Relaxed crystal structures

Zr3RhS (Cmcm), relaxed in r2SCAN:
{"group": "Cmcm", "cell": {"a": 3.503, "b": 11.843, "c": 9.451}, "sites": [["Zr", "4c", 0, 0.0738, 0.25], ["Zr", "8f", 0, 0.3509, 0.0736], ["Rh", "4c", 0, 0.7462, 0.25], ["S", "4a", 0, 0, 0]]}
